Relaxed structures: P-3m1 MgI2(0001) on P63mc CdS(0001)B

4 cells of MgI2(0001) on 4 of CdS(0001)B, with [2-1-10] along [11-20]; the film is strained by −0.1% and −0.1% in the plane and +0.3% along its normal. The learned potential PET-MAD placed the film on the substrate, for up to three pairs of terminations. DFT then relaxed up to 6 Å on each side of the interface, with the rest of the substrate held and the rest of the film rigid, and the same atoms of each slab alone.

The interface (28 Cd, 24 I, 12 Mg and 28 S atoms), relaxed in r2SCAN+rVV10:
92
Lattice="8.2985 0 0 4.1492 7.1867 0 0 0 56" pbc="T T F"
S 6.235 0.998 7.633
Cd 4.296 2.491 7.587
Cd 8.172 2.491 7.588
S 3.968 4.913 7.642
S 8.49 4.913 7.645
Cd 6.229 5.843 7.593
S 2.083 1.212 7.696
Cd 6.229 1.141 10.152
Cd 4.1 4.825 10.162
Cd 8.352 4.825 10.164
Cd 2.08 1.206 10.275
S 4.177 2.412 11.031
S 8.28 2.411 11.031
S 6.226 5.973 11.032
S 10.375 5.995 11.097
Cd 4.149 2.396 13.583
Cd 8.298 2.396 13.583
Cd 6.224 5.989 13.583
Cd 10.373 5.989 13.583
S 2.075 1.198 14.423
S 6.224 1.198 14.423
S 4.149 4.791 14.423
S 8.299 4.791 14.423
Cd 2.075 1.198 16.964
Cd 6.224 1.198 16.964
Cd 4.149 4.791 16.964
Cd 8.299 4.791 16.964
S 4.149 2.396 17.803
S 8.298 2.396 17.803
S 6.224 5.989 17.803
S 10.373 5.989 17.803
Cd 4.149 2.396 20.344
Cd 8.298 2.396 20.344
Cd 6.224 5.989 20.344
Cd 10.373 5.989 20.344
S 2.075 1.198 21.184
S 6.224 1.198 21.184
S 4.149 4.791 21.184
S 8.299 4.791 21.184
Cd 2.075 1.198 23.724
Cd 6.224 1.198 23.724
Cd 4.149 4.791 23.724
Cd 8.299 4.791 23.724
S 8.297 2.399 24.503
S 6.227 5.983 24.502
S 10.366 5.983 24.5
S 4.147 2.392 24.679
Cd 8.275 2.523 27.007
Cd 6.355 5.857 27.002
Cd 10.198 5.858 26.998
Cd 4.124 2.35 27.254
S 6.284 1.106 27.943
S 4.129 4.846 27.939
S 1.973 1.105 27.951
S 8.279 4.748 28.117
Cd 4.125 7.139 29.037
I 4.097 2.205 31.34
I 8.246 2.21 31.382
I 6.167 5.802 31.372
I 10.329 5.802 31.371
Mg 2.062 3.38 33.025
Mg 6.122 3.38 33.028
Mg 8.245 7.024 33.014
Mg 4.093 6.983 33.084
I 2.024 0.999 34.721
I 6.158 1 34.722
I 4.09 4.583 34.734
I 8.239 4.586 34.656
I 1.997 3.356 38.266
I 6.146 3.356 38.266
I 4.072 6.949 38.266
I 8.221 6.949 38.266
Mg 1.997 0.96 39.937
Mg 6.146 0.96 39.937
Mg 4.072 4.553 39.937
Mg 8.221 4.553 39.937
I 4.072 2.158 41.607
I 8.221 2.158 41.607
I 6.146 5.751 41.607
I 10.296 5.751 41.607
I 1.994 3.352 45.131
I 6.143 3.352 45.131
I 4.068 6.946 45.131
I 8.217 6.946 45.131
Mg 1.993 0.955 46.793
Mg 6.142 0.955 46.793
Mg 4.067 4.548 46.793
Mg 8.217 4.548 46.793
I 4.069 2.154 48.45
I 8.219 2.154 48.45
I 6.144 5.748 48.45
I 10.293 5.748 48.45

The strained slab of P-3m1 MgI2(0001) alone (24 I and 12 Mg atoms), relaxed in r2SCAN+rVV10:
36
Lattice="8.2985 0 0 4.1492 7.1867 0 0 0 30.24" pbc="T T F"
I 4.055 2.117 6.593
I 8.209 2.116 6.596
I 6.131 5.715 6.596
I 10.284 5.713 6.601
Mg 1.985 3.317 8.257
Mg 6.13 3.318 8.256
Mg 4.059 6.913 8.26
Mg 8.206 6.914 8.257
I 1.984 0.92 9.923
I 6.132 0.917 9.921
I 4.055 4.514 9.922
I 8.208 4.514 9.918
I 1.982 3.315 13.464
I 6.131 3.315 13.464
I 4.057 6.909 13.464
I 8.206 6.909 13.464
Mg 1.982 0.92 15.134
Mg 6.131 0.92 15.134
Mg 4.057 4.513 15.134
Mg 8.206 4.513 15.134
I 4.057 2.118 16.805
I 8.206 2.118 16.805
I 6.131 5.711 16.805
I 10.28 5.711 16.805
I 1.979 3.312 20.329
I 6.128 3.312 20.329
I 4.053 6.906 20.329
I 8.203 6.906 20.329
Mg 1.978 0.915 21.99
Mg 6.127 0.915 21.99
Mg 4.052 4.508 21.99
Mg 8.202 4.508 21.99
I 4.054 2.114 23.648
I 8.204 2.114 23.648
I 6.129 5.707 23.648
I 10.278 5.707 23.648

The interface (28 Cd, 24 I, 12 Mg and 28 S atoms), relaxed in r2SCAN+rVV10:
92
Lattice="8.2985 0 0 4.1492 7.1867 0 0 0 57.6" pbc="T T F"
S 6.231 3.59 7.283
Cd 6.233 1.442 8.781
Cd 4.374 4.671 8.772
Cd 8.091 4.669 8.766
S 10.378 5.995 9.368
Cd 2.078 1.208 9.802
S 4.162 2.407 9.935
S 8.299 2.41 9.94
S 6.234 5.991 9.933
Cd 10.372 5.987 12.041
Cd 6.224 5.958 12.447
Cd 4.175 2.408 12.45
Cd 8.274 2.408 12.453
S 2.075 1.198 13.177
S 6.224 1.198 13.177
S 4.149 4.791 13.177
S 8.299 4.791 13.177
Cd 2.075 1.198 15.718
Cd 6.224 1.198 15.718
Cd 4.149 4.791 15.718
Cd 8.299 4.791 15.718
S 4.149 2.396 16.557
S 8.298 2.396 16.557
S 6.224 5.989 16.557
S 10.373 5.989 16.557
Cd 4.149 2.396 19.098
Cd 8.298 2.396 19.098
Cd 6.224 5.989 19.098
Cd 10.373 5.989 19.098
S 2.075 1.198 19.938
S 6.224 1.198 19.938
S 4.149 4.791 19.938
S 8.299 4.791 19.938
Cd 2.075 1.198 22.479
Cd 6.224 1.198 22.479
Cd 4.149 4.791 22.479
Cd 8.299 4.791 22.479
S 4.149 2.396 23.318
S 8.298 2.396 23.318
S 6.224 5.989 23.318
S 10.373 5.989 23.318
Cd 10.368 5.974 25.846
Cd 4.145 2.38 25.851
Cd 8.293 2.381 25.851
Cd 6.219 5.971 25.851
S 2.071 1.182 26.614
S 6.221 1.174 26.708
S 4.136 4.781 26.708
S 8.305 4.782 26.709
Cd 2.068 1.167 29.154
Cd 6.218 1.632 29.204
Cd 4.542 4.533 29.201
Cd 7.897 4.534 29.2
S 4.074 2.329 30.156
S 8.36 2.329 30.158
S 6.219 6.036 30.159
I 6.222 1.138 33.294
I 2.073 1.154 33.317
I 4.137 4.753 33.294
I 8.308 4.753 33.293
Mg 2.075 3.546 34.967
Mg 6.225 3.548 34.952
Mg 4.153 7.142 34.969
Mg 8.295 7.143 34.968
I 4.159 2.355 36.63
I 8.293 2.356 36.63
I 6.227 5.935 36.632
I 10.375 5.945 36.636
I 2.079 1.143 40.168
I 6.228 1.143 40.168
I 4.153 4.737 40.168
I 8.303 4.737 40.168
Mg 2.079 3.539 41.839
Mg 6.228 3.539 41.839
Mg 4.153 7.132 41.839
Mg 8.303 7.132 41.839
I 4.153 2.341 43.51
I 8.303 2.341 43.51
I 6.228 5.934 43.51
I 10.377 5.934 43.51
I 2.075 1.146 47.033
I 6.224 1.146 47.033
I 4.15 4.74 47.033
I 8.299 4.74 47.033
Mg 2.074 3.544 48.695
Mg 6.224 3.544 48.695
Mg 4.149 7.137 48.695
Mg 8.298 7.137 48.695
I 4.151 2.345 50.352
I 8.3 2.345 50.352
I 6.226 5.938 50.352
I 10.375 5.938 50.352
